Relaxed point defects in Fe3AlSi2 (P4/mmm)

Each is one defect in a periodic cell, named by the atoms that it adds and removes. Nearby atoms may have rearranged, and its site needn't be the most stable one. Unless it was free, the lattice is the bulk crystal's, which may come from another functional.

One interstitial He atom (Al12Fe36HeSi24), relaxed in r2SCAN with the lattice free:
73
Lattice="-5.5306 -8.2961 0 -5.5306 8.2961 0 5.5306 0 -8.3406" pbc="T T T"
Fe 0 0.008 -8.316
Si -1.41 -6.879 -6.97
Si -4.121 -1.401 -6.97
Si -4.121 1.417 -6.97
Si -1.41 6.895 -6.97
Si -1.369 -4.153 -6.949
Si 1.369 -4.153 -6.949
Si -1.383 -1.369 -6.941
Si 1.383 -1.369 -6.941
Si -1.383 1.385 -6.94
Si 1.383 1.385 -6.94
Si -1.369 4.169 -6.949
Si 1.369 4.169 -6.949
Fe -5.531 0.008 -5.819
Fe 0 -5.557 -5.658
Fe -2.787 -5.503 -5.686
Fe -2.744 -2.777 -5.686
Fe 0 -2.763 -5.678
Fe -2.791 0.008 -5.662
Fe 0 0.008 -5.663
Fe 2.791 0.008 -5.662
Fe -2.743 2.793 -5.686
Fe 0 2.779 -5.679
Fe -2.787 5.519 -5.686
Fe 0 5.574 -5.658
Al -4.154 -4.145 -4.17
Al -1.377 -4.135 -4.17
Al -7.027 -1.483 -4.17
Al -4.034 -1.483 -4.17
Al -1.371 -1.377 -4.17
Al 1.371 -1.377 -4.17
He -5.531 0.008 -4.17
Al -1.371 1.393 -4.17
Al 1.371 1.393 -4.17
Al -7.027 1.5 -4.17
Al -4.034 1.5 -4.17
Al -4.154 4.161 -4.17
Al -1.376 4.151 -4.17
Fe -5.531 -5.517 -2.662
Fe -2.787 -5.503 -2.655
Fe -2.744 -2.777 -2.655
Fe -5.531 -2.722 -2.682
Fe -8.27 0.008 -2.679
Fe -2.791 0.008 -2.679
Fe 0 0.008 -2.678
Fe -5.531 2.739 -2.682
Fe -2.743 2.793 -2.655
Fe -5.531 5.533 -2.662
Fe -2.787 5.519 -2.655
Fe -5.531 0.008 -2.522
Si -4.148 -6.911 -1.4
Si -6.9 -4.127 -1.392
Si -4.162 -4.127 -1.392
Si -6.941 -1.401 -1.371
Si -4.121 -1.401 -1.371
Si -1.383 -1.369 -1.4
Si -6.94 1.417 -1.371
Si -4.121 1.417 -1.371
Si -1.383 1.385 -1.4
Si -6.899 4.143 -1.392
Si -4.162 4.143 -1.392
Si -4.148 6.927 -1.4
Fe -5.531 -5.519 0
Fe -8.296 -2.762 0
Fe -5.531 -2.76 0
Fe -2.765 -2.762 0
Fe -8.296 0.008 0
Fe -2.765 0.008 0
Fe 0 0.008 -0.024
Fe -8.296 2.779 0
Fe -5.531 2.777 0
Fe -2.765 2.779 0
Fe -5.531 5.536 0
